Relaxed point defects in TmBiO3 (Ibca)

Each is one defect in a periodic cell, named by the atoms that it adds and removes. Nearby atoms may have rearranged, and its site needn't be the most stable one. Unless it was free, the lattice is the bulk crystal's, which may come from another functional.

O in place of one Bi atom (Bi15O49Tm16, charge +1), loosely relaxed in r2SCAN:
80
Lattice="0 10.6791 0 10.6837 0 0 0 0 -10.8995" pbc="T T T"
Bi 7.946 0.37 -10.724
Bi 5.272 2.739 -10.494
Bi 10.627 8.059 -10.515
O 3.522 1.162 -9.652
O 6.931 4.068 -9.675
O 1.56 6.715 -9.733
O 9.266 1.538 -9.594
O 3.987 9.133 -9.637
O 8.784 9.506 -9.572
O 1.253 3.84 -9.417
O 6.416 7.022 -9.397
O 1.3 9.733 -9.323
O 6.547 1.035 -9.24
O 9.44 6.638 -9.051
O 4.154 4.018 -9.032
Tm 10.256 0.092 -8.192
Tm 2.575 2.664 -8.181
Tm 8.03 2.767 -8.184
Tm 0.349 5.346 -8.19
Tm 5.698 5.352 -8.155
Tm 2.636 7.964 -8.175
Tm 4.898 10.649 -8.155
Tm 7.959 8.032 -8.125
O 9.461 4.127 -7.256
O 1.196 1.169 -7.169
O 4.098 6.58 -7.232
O 6.538 9.55 -7.148
O 4.187 1.587 -6.91
O 6.575 3.783 -6.855
O 1.22 6.927 -6.907
O 9.515 9.14 -6.899
O 8.956 1.312 -6.791
O 3.618 9.382 -6.818
O 6.948 6.683 -6.653
O 1.639 4.02 -6.643
Bi 0.002 2.666 -5.772
Bi 5.315 8.049 -5.794
Bi 2.707 0.373 -5.419
Bi 8.048 5.076 -5.418
Bi 2.67 5.665 -5.42
Bi 8.034 10.398 -5.439
Bi 5.353 2.697 -5.088
Bi 0.019 8.042 -5.08
O 6.999 1.361 -4.115
O 3.702 4.076 -4.109
O 9.041 6.716 -4.095
O 1.769 9.392 -4.104
O 1.282 1.633 -4.019
O 9.58 3.801 -4.047
O 4.218 6.95 -4.026
O 6.559 9.147 -3.874
O 6.624 4.241 -3.77
O 9.562 9.52 -3.784
O 4.171 1.195 -3.69
O 1.293 6.572 -3.709
Tm 5.786 0.093 -2.663
Tm 2.689 2.711 -2.652
Tm 8.079 2.817 -2.74
Tm 10.368 5.324 -2.652
Tm 5.017 5.371 -2.696
Tm 2.746 7.94 -2.717
Tm 8.14 8.144 -2.66
Tm 0.57 10.667 -2.702
O 9.602 1.31 -2.184
O 1.416 4.318 -1.81
O 6.678 6.604 -1.729
O 4.112 9.674 -1.547
O 9.441 0.099 -1.364
O 4.302 3.71 -1.391
O 8.845 4.288 -1.432
O 9.637 7.032 -1.364
O 1.989 1.086 -1.305
O 3.769 6.637 -1.292
O 6.869 1.577 -1.241
O 1.433 9.04 -1.222
O 7.036 9.514 -1.055
Bi 5.382 7.978 -0.315
Bi 2.505 4.945 -0.014
Bi 8.047 5.687 -0.049
Bi 2.697 10.325 -0.004

O in place of one Bi atom (Bi15O49Tm16, charge +3), loosely relaxed in r2SCAN:
80
Lattice="0 10.6791 0 10.6837 0 0 0 0 -10.8995" pbc="T T T"
Bi 8.01 5.748 -10.893
Bi 7.943 0.365 -10.708
Bi 0 8.104 -10.553
Bi 5.284 2.755 -10.51
O 3.581 1.201 -9.701
O 7.085 4.182 -9.722
O 1.535 6.727 -9.718
O 9.275 1.522 -9.577
O 6.654 6.881 -9.594
O 3.972 9.15 -9.635
O 8.824 9.488 -9.588
O 1.303 3.833 -9.411
O 9.335 6.412 -9.323
O 1.303 9.756 -9.344
O 6.557 1.079 -9.227
O 4.218 4.013 -9.015
Tm 10.275 0.104 -8.182
Tm 2.616 2.672 -8.161
Tm 8.081 2.773 -8.162
Tm 0.356 5.298 -8.206
Tm 2.626 7.972 -8.161
Tm 4.909 10.66 -8.158
Tm 5.746 5.339 -8.149
Tm 7.993 8.073 -8.108
O 4.154 6.625 -7.308
O 6.536 9.475 -7.264
O 9.469 4.154 -7.208
O 1.206 1.191 -7.138
O 4.194 1.579 -6.89
O 6.589 3.785 -6.883
O 1.183 6.92 -6.921
O 9.535 9.105 -6.929
O 8.979 1.313 -6.759
O 3.626 9.383 -6.806
O 6.991 6.672 -6.711
O 1.645 4.024 -6.643
Bi 5.309 8.031 -5.836
Bi 0.019 2.67 -5.738
Bi 2.711 0.36 -5.42
Bi 8.048 5.077 -5.393
Bi 2.667 5.656 -5.409
Bi 8.023 10.419 -5.412
Bi 5.345 2.696 -5.08
Bi 0.019 8.03 -5.102
O 7.028 1.369 -4.098
O 3.675 4.085 -4.101
O 1.726 9.379 -4.12
O 1.272 1.631 -4.021
O 9.038 6.73 -4.042
O 4.232 6.938 -4.046
O 9.558 3.822 -3.949
O 6.552 9.152 -3.855
O 9.515 9.548 -3.817
O 4.179 1.225 -3.687
O 6.609 4.24 -3.744
O 1.282 6.544 -3.714
Tm 2.75 7.943 -2.759
Tm 5.774 0.107 -2.656
Tm 8.041 2.832 -2.694
Tm 4.993 5.341 -2.687
Tm 8.126 8.214 -2.668
Tm 0.543 10.677 -2.719
Tm 2.658 2.715 -2.649
Tm 10.351 5.345 -2.626
O 9.567 1.31 -2.181
O 1.391 4.334 -1.778
O 6.699 6.514 -1.555
O 4.1 9.65 -1.552
O 9.399 0.087 -1.384
O 4.262 3.688 -1.381
O 1.966 1.07 -1.326
O 8.777 4.349 -1.287
O 3.777 6.661 -1.322
O 6.846 1.57 -1.226
O 9.446 6.98 -1.225
O 1.407 9.014 -1.236
O 6.994 9.509 -1.045
Bi 5.316 8.011 -0.331
Bi 2.506 4.956 -0.012
Bi 2.694 10.35 -0.015

O in place of one Bi atom (Bi15O49Tm16, charge -1), loosely relaxed in r2SCAN:
80
Lattice="0 10.6791 0 10.6837 0 0 0 0 -10.8995" pbc="T T T"
Bi 5.356 2.66 -10.591
Bi 0.153 8.132 -10.513
O 3.32 1.319 -9.868
O 6.953 4.004 -9.668
O 1.695 6.608 -9.628
O 8.965 9.427 -9.606
O 9.498 1.657 -9.479
O 1.084 3.773 -9.49
O 6.531 6.9 -9.499
O 4.231 8.989 -9.439
O 6.529 1.15 -9.145
O 4.054 4.118 -9.126
O 9.415 6.515 -9.106
O 1.096 9.334 -8.89
Tm 2.566 2.674 -8.173
Tm 7.973 2.659 -8.185
Tm 5.7 5.333 -8.194
Tm 0.345 5.373 -8.171
Tm 2.674 8.042 -8.217
Tm 7.989 7.994 -8.203
Tm 4.94 10.585 -8.209
Tm 10.268 10.65 -8.161
O 1.186 1.176 -7.172
O 9.44 4.125 -7.177
O 4.101 6.492 -7.179
O 6.548 9.5 -7.217
O 4.113 1.593 -7.02
O 6.529 3.756 -6.877
O 1.199 6.902 -6.831
O 9.45 9.051 -6.843
O 8.972 1.301 -6.735
O 1.61 4.007 -6.738
O 6.987 6.631 -6.731
O 3.649 9.395 -6.709
Bi 10.639 2.657 -5.805
Bi 5.324 7.992 -5.803
Bi 8.013 5.012 -5.45
Bi 2.673 0.35 -5.45
Bi 2.673 5.657 -5.449
Bi 8.01 10.302 -5.449
Bi 5.383 2.65 -5.102
Bi 0.018 7.984 -5.1
O 7.056 1.298 -4.159
O 3.735 4.002 -4.167
O 9.034 6.627 -4.169
O 1.689 9.391 -4.199
O 4.142 6.899 -4.07
O 6.578 9.047 -4.059
O 9.496 3.753 -4.023
O 1.229 1.586 -3.875
O 4.16 1.175 -3.728
O 6.587 4.125 -3.723
O 1.244 6.494 -3.722
O 9.473 9.507 -3.693
Tm 2.778 2.672 -2.727
Tm 8.052 2.657 -2.716
Tm 10.33 5.333 -2.709
Tm 4.997 5.373 -2.731
Tm 2.669 8.043 -2.684
Tm 8.037 7.992 -2.697
Tm 0.396 10.582 -2.696
Tm 5.759 10.647 -2.737
O 4.245 9.335 -2.015
O 1.289 4.112 -1.783
O 6.612 6.513 -1.796
O 9.495 1.143 -1.749
O 1.112 8.993 -1.463
O 6.527 1.659 -1.423
O 4.257 3.776 -1.412
O 9.497 6.9 -1.406
O 3.647 6.608 -1.268
O 7.066 9.428 -1.293
O 9.079 3.999 -1.235
O 2.049 1.33 -1.013
Bi 5.19 8.137 -0.397
Bi 10.675 2.658 -0.305
Bi 8.014 0.329 0
O 2.692 0.488 -0.005
Bi 2.668 4.984 -0.003
Bi 8.019 5.747 0

O in place of one Bi atom (Bi15O49Tm16, charge -3), loosely relaxed in r2SCAN:
80
Lattice="0 10.6791 0 10.6837 0 0 0 0 -10.8995" pbc="T T T"
Bi 8.045 5.694 -10.772
Bi 5.37 2.659 -10.486
Bi 0.023 8.003 -10.498
O 3.7 1.258 -9.655
O 1.683 6.618 -9.651
O 7.061 4.055 -9.584
O 9.011 9.357 -9.614
O 6.563 6.9 -9.484
O 9.46 1.515 -9.401
O 1.281 3.768 -9.444
O 4.202 9.027 -9.427
O 6.547 1.226 -9.063
O 1.232 9.446 -9.051
O 4.198 4.058 -9.04
O 9.467 6.537 -9.049
Tm 2.66 2.647 -8.225
Tm 8.083 2.636 -8.187
Tm 0.43 5.282 -8.202
Tm 2.683 7.984 -8.19
Tm 4.962 10.664 -8.179
Tm 10.307 10.677 -8.173
Tm 5.749 5.292 -8.138
Tm 8.025 8.019 -8.149
O 9.499 4.115 -7.25
O 1.259 1.144 -7.201
O 4.12 6.471 -7.172
O 6.58 9.487 -7.196
O 4.145 1.553 -6.868
O 1.219 6.901 -6.874
O 6.568 3.731 -6.843
O 9.476 9.076 -6.848
O 9.026 1.276 -6.655
O 1.734 4.027 -6.716
O 7.023 6.626 -6.703
O 3.674 9.345 -6.702
Bi 0.03 2.662 -5.823
Bi 5.346 7.989 -5.79
Bi 2.662 5.659 -5.451
Bi 2.695 0.335 -5.437
Bi 8.04 4.977 -5.417
Bi 8.025 10.311 -5.423
Bi 5.357 2.663 -5.088
Bi 10.679 7.975 -5.034
O 3.702 4.023 -4.192
O 1.674 9.366 -4.152
O 7.034 1.281 -4.136
O 1.172 1.598 -4.054
O 8.999 6.615 -4.117
O 9.565 3.667 -4.047
O 4.155 6.941 -4.03
O 6.516 9.062 -4.008
O 6.532 4.226 -3.87
O 4.135 1.154 -3.711
O 1.193 6.538 -3.676
O 9.472 9.445 -3.724
Tm 0.428 0.027 -2.669
Tm 5.755 0.009 -2.689
Tm 8.139 2.538 -2.685
Tm 2.633 2.686 -2.696
Tm 4.967 5.327 -2.712
Tm 2.65 7.964 -2.709
Tm 8.019 7.999 -2.668
Tm 10.276 5.265 -2.643
O 9.359 0.936 -1.85
O 1.406 4.319 -1.882
O 8.16 4.532 -1.873
O 6.523 6.592 -1.755
O 4.102 9.491 -1.746
O 1.906 1.13 -1.438
O 6.559 1.617 -1.404
O 4.202 3.698 -1.427
O 9.526 6.959 -1.361
O 1.173 9.019 -1.395
O 3.663 6.616 -1.302
O 7.006 9.386 -1.265
O 9.311 3.871 -1.122
Bi 5.331 8.006 -0.392
Bi 2.549 4.868 -0.06
Bi 2.658 10.349 -0.054
Bi 8.176 0.421 -0.003

O in place of one Bi atom (Bi15O49Tm16, charge -5), loosely relaxed in r2SCAN:
80
Lattice="0 10.6791 0 10.6837 0 0 0 0 -10.8995" pbc="T T T"
Bi 8.142 0.426 -10.88
Bi 2.575 4.902 -10.816
Bi 5.345 2.66 -10.436
Bi 10.664 7.998 -10.446
O 3.694 1.26 -9.611
O 7.043 4.04 -9.6
O 1.625 6.631 -9.586
O 8.982 9.379 -9.589
O 6.497 6.953 -9.457
O 9.439 1.547 -9.38
O 1.259 3.771 -9.406
O 4.158 9.028 -9.446
O 6.505 1.254 -9.012
O 4.203 4.009 -8.961
O 9.472 6.563 -9.029
O 1.161 9.423 -9.02
Tm 2.629 2.625 -8.176
Tm 5.749 5.316 -8.154
Tm 8.005 7.99 -8.159
Tm 10.269 0.033 -8.113
Tm 8.057 2.655 -8.14
Tm 0.395 5.295 -8.147
Tm 2.643 7.965 -8.135
Tm 4.924 10.664 -8.149
O 4.151 6.551 -7.284
O 1.268 1.102 -7.189
O 6.538 9.483 -7.184
O 9.409 4.239 -7.114
O 4.149 1.548 -6.825
O 6.554 3.753 -6.821
O 1.758 4.04 -6.772
O 1.163 6.888 -6.816
O 9.445 9.067 -6.824
O 8.9 1.236 -6.669
O 7.006 6.636 -6.711
O 3.629 9.354 -6.696
Bi 5.255 7.917 -5.806
Bi 0.079 2.783 -5.61
Bi 2.65 0.332 -5.405
Bi 7.959 4.948 -5.403
Bi 7.979 10.294 -5.446
Bi 2.473 5.504 -5.23
Bi 5.336 2.615 -5
Bi 0.029 8.012 -4.984
O 1.105 4.157 -4.177
O 9.08 6.586 -4.159
O 6.97 1.204 -4.094
O 9.274 3.542 -4.095
O 3.799 4.038 -4.138
O 1.726 9.399 -4.079
O 1.066 1.475 -4.047
O 6.472 8.997 -3.967
O 4.173 6.936 -3.939
O 4.098 1.178 -3.705
O 9.461 9.431 -3.659
O 6.527 4.077 -3.592
O 1.201 6.719 -3.521
Tm 10.368 5.171 -2.759
Tm 2.411 2.873 -2.731
Tm 8.03 7.981 -2.694
Tm 5.722 10.65 -2.665
Tm 0.372 0.018 -2.618
Tm 8.001 2.581 -2.632
Tm 4.953 5.307 -2.642
Tm 2.696 8.017 -2.634
O 9.322 0.992 -1.779
O 6.626 6.456 -1.702
O 4.073 9.58 -1.647
O 1.852 1.206 -1.456
O 8.838 4.14 -1.452
O 1.294 4.394 -1.549
O 4.08 3.725 -1.405
O 9.514 6.932 -1.396
O 6.473 1.559 -1.349
O 1.177 9.063 -1.339
O 7.059 9.366 -1.274
O 3.729 6.671 -1.206
Bi 5.359 8.018 -0.27
Bi 8.102 5.616 -0.101
Bi 2.606 10.425 -0.058

O in place of one Bi atom (Bi15O49Tm16, charge +2, atomic moments summing to 0.9 μB), loosely relaxed in r2SCAN:
80
Lattice="0 10.6791 0 10.6837 0 0 0 0 -10.8995" pbc="T T T"
Bi 7.948 0.369 -10.714
Bi 5.278 2.75 -10.501
Bi 10.65 8.092 -10.55
O 3.551 1.178 -9.677
O 7 4.109 -9.693
O 1.534 6.725 -9.734
O 9.265 1.532 -9.573
O 3.977 9.135 -9.639
O 8.792 9.498 -9.574
O 6.537 6.925 -9.495
O 1.274 3.841 -9.416
O 1.302 9.749 -9.333
O 6.548 1.055 -9.237
O 9.375 6.534 -9.197
O 4.181 4.01 -9.022
Tm 10.263 0.094 -8.186
Tm 2.59 2.664 -8.176
Tm 8.049 2.764 -8.164
Tm 0.343 5.322 -8.202
Tm 2.617 7.973 -8.174
Tm 4.899 10.653 -8.159
Tm 5.714 5.341 -8.148
Tm 7.974 8.043 -8.118
O 4.117 6.605 -7.279
O 9.457 4.142 -7.232
O 6.53 9.502 -7.208
O 1.199 1.177 -7.149
O 4.186 1.584 -6.901
O 6.575 3.783 -6.865
O 1.191 6.922 -6.916
O 9.524 9.111 -6.918
O 8.966 1.307 -6.769
O 3.609 9.387 -6.819
O 6.96 6.674 -6.678
O 1.636 4.018 -6.646
Bi 0.008 2.667 -5.75
Bi 5.302 8.04 -5.821
Bi 2.706 0.366 -5.422
Bi 8.045 5.068 -5.403
Bi 2.667 5.661 -5.419
Bi 8.026 10.401 -5.421
Bi 5.351 2.694 -5.08
Bi 0.023 8.042 -5.089
O 7.024 1.356 -4.103
O 3.691 4.08 -4.109
O 9.045 6.721 -4.086
O 1.751 9.39 -4.108
O 1.276 1.64 -4.018
O 9.573 3.81 -3.996
O 4.223 6.938 -4.037
O 6.551 9.144 -3.873
O 6.616 4.234 -3.751
O 9.532 9.538 -3.79
O 4.178 1.215 -3.681
O 1.291 6.559 -3.715
Tm 5.783 0.098 -2.662
Tm 8.065 2.821 -2.716
Tm 5.01 5.358 -2.69
Tm 2.753 7.946 -2.741
Tm 8.126 8.158 -2.668
Tm 0.557 10.675 -2.71
Tm 2.677 2.715 -2.646
Tm 10.365 5.339 -2.643
O 9.596 1.324 -2.161
O 1.41 4.335 -1.794
O 6.689 6.582 -1.671
O 4.11 9.662 -1.549
O 4.287 3.705 -1.384
O 8.821 4.319 -1.368
O 9.477 0.128 -1.319
O 1.984 1.078 -1.318
O 3.781 6.657 -1.302
O 9.565 7.011 -1.311
O 6.863 1.575 -1.232
O 1.427 9.025 -1.23
O 7.035 9.521 -1.067
Bi 5.356 7.996 -0.33
Bi 2.512 4.952 -0.01
Bi 8.025 5.719 -0.004
Bi 2.693 10.337 -0.009

O in place of one Bi atom (Bi15O49Tm16, charge -2, atomic moments summing to 0.9 μB), loosely relaxed in r2SCAN:
80
Lattice="0 10.6791 0 10.6837 0 0 0 0 -10.8995" pbc="T T T"
Bi 8.042 5.697 -10.764
Bi 5.338 2.679 -10.485
Bi 0.02 8.004 -10.507
O 3.7 1.259 -9.654
O 1.66 6.622 -9.676
O 8.95 9.39 -9.667
O 7.048 4.053 -9.584
O 9.411 1.489 -9.463
O 6.547 6.892 -9.482
O 1.277 3.771 -9.447
O 4.184 9.014 -9.432
O 6.572 1.17 -9.143
O 9.453 6.55 -9.051
O 4.193 4.058 -9.036
O 1.21 9.443 -9.048
Tm 2.654 2.648 -8.221
Tm 8.057 2.65 -8.183
Tm 0.414 5.282 -8.203
Tm 2.664 7.984 -8.187
Tm 4.955 10.649 -8.189
Tm 10.303 10.675 -8.171
Tm 5.74 5.294 -8.13
Tm 7.997 8.018 -8.147
O 9.488 4.1 -7.271
O 1.244 1.146 -7.216
O 4.116 6.483 -7.163
O 6.563 9.482 -7.2
O 4.154 1.548 -6.874
O 1.212 6.892 -6.874
O 9.465 9.086 -6.88
O 6.57 3.723 -6.847
O 9.018 1.272 -6.685
O 1.723 4.021 -6.714
O 7.016 6.629 -6.698
O 3.659 9.346 -6.707
Bi 0.028 2.658 -5.824
Bi 5.334 7.993 -5.787
Bi 2.693 0.333 -5.438
Bi 8.047 4.978 -5.412
Bi 2.66 5.652 -5.45
Bi 8.028 10.314 -5.419
Bi 5.363 2.656 -5.088
Bi 0.012 7.981 -5.04
O 3.725 4.017 -4.196
O 7.057 1.277 -4.101
O 9.011 6.626 -4.119
O 1.686 9.371 -4.138
O 1.162 1.6 -4.048
O 9.565 3.663 -4.047
O 4.159 6.935 -4.024
O 6.53 9.076 -3.976
O 6.553 4.214 -3.862
O 4.144 1.149 -3.711
O 1.195 6.551 -3.684
O 9.474 9.472 -3.742
Tm 0.44 0.016 -2.661
Tm 5.753 0.012 -2.693
Tm 8.171 2.55 -2.681
Tm 2.637 2.688 -2.7
Tm 4.985 5.333 -2.715
Tm 2.661 7.959 -2.707
Tm 8.045 8.002 -2.665
Tm 10.287 5.273 -2.646
O 1.42 4.33 -1.888
O 8.172 4.536 -1.868
O 9.354 0.899 -1.772
O 6.54 6.623 -1.762
O 4.116 9.495 -1.733
O 1.913 1.128 -1.444
O 4.221 3.691 -1.431
O 9.547 6.962 -1.357
O 1.173 9.008 -1.39
O 6.622 1.579 -1.34
O 3.689 6.623 -1.281
O 7.068 9.444 -1.223
O 9.326 3.875 -1.124
Bi 5.318 8.001 -0.376
Bi 2.542 4.871 -0.059
Bi 8.142 0.4 -0.011
Bi 2.659 10.354 -0.049

O in place of one Bi atom (Bi15O49Tm16, charge -4, atomic moments summing to 0.9 μB), loosely relaxed in r2SCAN:
80
Lattice="0 10.6791 0 10.6837 0 0 0 0 -10.8995" pbc="T T T"
Bi 8.144 0.42 -10.877
Bi 2.577 4.9 -10.829
Bi 5.373 2.643 -10.45
Bi 0.001 7.981 -10.449
O 3.715 1.279 -9.61
O 7.037 4.046 -9.602
O 1.72 6.577 -9.6
O 9.021 9.367 -9.632
O 1.292 3.791 -9.452
O 6.517 6.979 -9.465
O 9.434 1.546 -9.39
O 4.189 9.041 -9.438
O 4.145 4.13 -9.102
O 6.515 1.255 -9.003
O 9.504 6.566 -9.012
O 1.181 9.398 -9.022
Tm 2.645 2.617 -8.171
Tm 5.756 5.343 -8.171
Tm 8.031 7.996 -8.16
Tm 10.287 0.035 -8.129
Tm 8.056 2.659 -8.144
Tm 0.409 5.3 -8.13
Tm 2.679 7.965 -8.127
Tm 4.939 10.671 -8.143
O 4.171 6.555 -7.27
O 1.272 1.134 -7.239
O 6.545 9.479 -7.161
O 9.415 4.24 -7.114
O 4.142 1.572 -6.834
O 6.526 3.758 -6.839
O 1.765 4.04 -6.785
O 1.187 6.881 -6.823
O 9.456 9.086 -6.837
O 8.914 1.246 -6.674
O 7.02 6.643 -6.729
O 3.654 9.357 -6.684
Bi 5.28 7.922 -5.798
Bi 0.068 2.781 -5.621
Bi 2.641 0.324 -5.399
Bi 7.949 4.951 -5.412
Bi 7.99 10.305 -5.446
Bi 2.473 5.496 -5.214
Bi 5.33 2.618 -5.001
Bi 0.02 8.017 -4.988
O 1.098 4.152 -4.166
O 9.068 6.582 -4.161
O 6.946 1.204 -4.102
O 9.261 3.541 -4.107
O 3.79 4.023 -4.089
O 1.735 9.392 -4.065
O 1.055 1.467 -4.046
O 6.484 9.003 -3.962
O 4.166 6.922 -3.874
O 4.07 1.162 -3.718
O 9.467 9.416 -3.651
O 6.513 4.075 -3.585
O 1.188 6.715 -3.537
Tm 10.347 5.18 -2.772
Tm 2.379 2.854 -2.748
Tm 8.022 7.978 -2.688
Tm 5.701 10.637 -2.667
Tm 0.362 0.014 -2.609
Tm 7.992 2.576 -2.639
Tm 4.951 5.298 -2.632
Tm 2.666 8.007 -2.615
O 9.304 0.982 -1.781
O 6.616 6.441 -1.685
O 4.057 9.548 -1.647
O 8.835 4.141 -1.463
O 1.302 4.423 -1.548
O 1.839 1.207 -1.445
O 6.443 1.563 -1.359
O 9.515 6.939 -1.396
O 4.018 3.753 -1.322
O 1.166 9.071 -1.32
O 7.02 9.346 -1.251
O 3.644 6.589 -1.131
Bi 5.364 8.013 -0.255
Bi 8.112 5.611 -0.101
Bi 2.614 10.431 -0.055

Tm in place of one O atom (Bi16O47Tm17, charge +1), loosely relaxed in r2SCAN:
80
Lattice="0 10.6791 0 10.6837 0 0 0 0 -10.8995" pbc="T T T"
Bi 2.703 5.103 -10.884
Bi 5.324 2.624 -10.77
Bi 10.634 8.016 -10.614
O 6.8 3.98 -9.894
O 1.533 6.61 -9.731
O 4.038 8.776 -9.731
O 8.986 9.35 -9.672
O 9.532 1.633 -9.578
O 1.021 3.799 -9.517
O 6.514 6.963 -9.548
O 1.203 9.538 -9.295
O 9.407 6.472 -9.234
O 3.717 1.168 -8.878
O 6.5 1.314 -8.793
O 4.087 3.891 -8.486
Tm 5.015 10.151 -8.447
Tm 8.178 2.773 -8.266
Tm 2.552 7.95 -8.26
Tm 2.203 2.628 -8.221
Tm 0.281 5.387 -8.159
Tm 5.673 5.491 -8.161
Tm 8.049 7.917 -8.181
Tm 10.247 10.655 -8.211
Tm 5.131 2.328 -7.575
O 0.99 1.217 -7.28
O 4.037 6.579 -7.293
O 6.634 9.338 -7.345
O 9.363 4.293 -7.155
O 6.575 3.754 -7.055
O 3.582 9.396 -7.108
O 8.881 1.296 -6.862
O 1.15 6.924 -6.911
O 9.461 9.101 -6.878
O 7.05 6.563 -6.755
O 1.509 3.997 -6.662
Bi 0.038 2.532 -5.695
Bi 5.238 8.199 -5.688
Bi 7.908 10.396 -5.615
Bi 8.029 5.01 -5.463
Bi 2.668 5.665 -5.515
Bi 3.57 0.229 -5.423
Bi 0.01 8.099 -5.12
Bi 5.42 2.699 -4.597
O 9.058 6.591 -4.233
O 3.655 4.141 -4.063
O 4.153 6.98 -4.076
O 1.517 9.351 -4.092
O 7.116 1.3 -4.021
O 9.519 3.773 -3.99
O 6.594 8.955 -4.047
O 1.05 1.815 -3.841
O 1.3 6.488 -3.77
O 9.423 9.573 -3.786
O 6.599 4.102 -3.374
O 4.298 1.498 -3.239
Tm 0.407 0.018 -2.801
Tm 10.374 5.375 -2.77
Tm 8.099 8.024 -2.821
Tm 2.667 8.068 -2.831
Tm 5.794 10.591 -2.781
Tm 8.148 2.671 -2.661
Tm 2.608 2.771 -2.68
Tm 4.945 5.425 -2.72
O 6.633 6.544 -1.858
O 4.141 9.488 -1.81
O 9.399 1.026 -1.603
O 1.386 4.4 -1.577
O 9.529 6.931 -1.486
O 7.127 9.444 -1.384
O 6.564 1.673 -1.342
O 4.257 3.847 -1.338
O 3.622 6.645 -1.302
O 1.305 9.167 -1.34
O 1.715 1.338 -1.24
O 9.12 4.06 -1.247
Bi 5.366 7.985 -0.5
Bi 0.001 2.665 -0.344
Bi 7.978 5.684 -0.106
Bi 2.647 10.335 -0.054
Bi 8.011 0.289 -0.015

Tm in place of one O atom (Bi16O47Tm17, charge +3), loosely relaxed in r2SCAN:
80
Lattice="0 10.6791 0 10.6837 0 0 0 0 -10.8995" pbc="T T T"
Bi 2.682 5.092 -10.891
Bi 5.321 2.61 -10.82
Bi 10.657 8.021 -10.577
O 6.756 3.962 -9.889
O 1.605 6.633 -9.685
O 4.067 8.844 -9.655
O 9.016 9.407 -9.648
O 9.618 1.619 -9.521
O 1.002 3.83 -9.54
O 6.545 7.01 -9.536
O 9.428 6.533 -9.203
O 1.25 9.546 -9.246
O 3.685 1.167 -8.827
O 6.524 1.262 -8.736
O 4.026 3.962 -8.588
Tm 5.03 10.191 -8.367
Tm 2.187 2.671 -8.25
Tm 8.195 2.733 -8.248
Tm 0.294 5.418 -8.155
Tm 5.695 5.501 -8.222
Tm 2.589 7.994 -8.198
Tm 8.066 7.971 -8.178
Tm 10.302 10.641 -8.165
Tm 5.112 2.428 -7.706
O 4.105 6.621 -7.293
O 9.407 4.233 -7.18
O 6.635 9.366 -7.232
O 1.196 1.092 -7.103
O 6.564 3.789 -7.05
O 1.186 6.95 -6.872
O 9.518 9.072 -6.876
O 3.706 9.425 -6.857
O 8.989 1.314 -6.815
O 1.51 4.017 -6.701
O 7 6.596 -6.741
Bi 5.346 7.99 -5.807
Bi 10.626 2.649 -5.708
Bi 2.788 0.445 -5.555
Bi 2.673 5.646 -5.483
Bi 8.007 10.367 -5.494
Bi 7.994 5.011 -5.429
Bi 0.03 8.046 -5.113
Bi 5.285 2.612 -4.669
O 9.033 6.611 -4.199
O 7.08 1.253 -4.073
O 3.624 4.092 -4.068
O 4.161 6.938 -4.074
O 6.531 9.065 -4.064
O 1.622 9.365 -4.131
O 1.22 1.671 -4.022
O 9.572 3.744 -3.994
O 1.299 6.471 -3.773
O 9.445 9.552 -3.754
O 6.686 4.239 -3.553
O 4.112 1.219 -3.484
Tm 0.42 0.003 -2.778
Tm 2.689 8.014 -2.794
Tm 8.059 8.037 -2.798
Tm 2.611 2.726 -2.678
Tm 8.078 2.7 -2.723
Tm 4.986 5.39 -2.743
Tm 10.352 5.386 -2.747
Tm 5.788 10.618 -2.71
O 6.631 6.549 -1.808
O 4.13 9.47 -1.794
O 9.397 1.057 -1.658
O 1.361 4.351 -1.618
O 6.535 1.691 -1.41
O 4.275 3.77 -1.398
O 9.506 6.958 -1.45
O 1.666 1.328 -1.266
O 9.068 4.07 -1.294
O 3.644 6.609 -1.302
O 1.304 9.154 -1.348
O 7.117 9.444 -1.321
Bi 5.36 7.981 -0.462
Bi 10.654 2.686 -0.374
Bi 7.995 5.697 -0.108
Bi 2.653 10.33 -0.054
Bi 8.059 0.31 -0.013
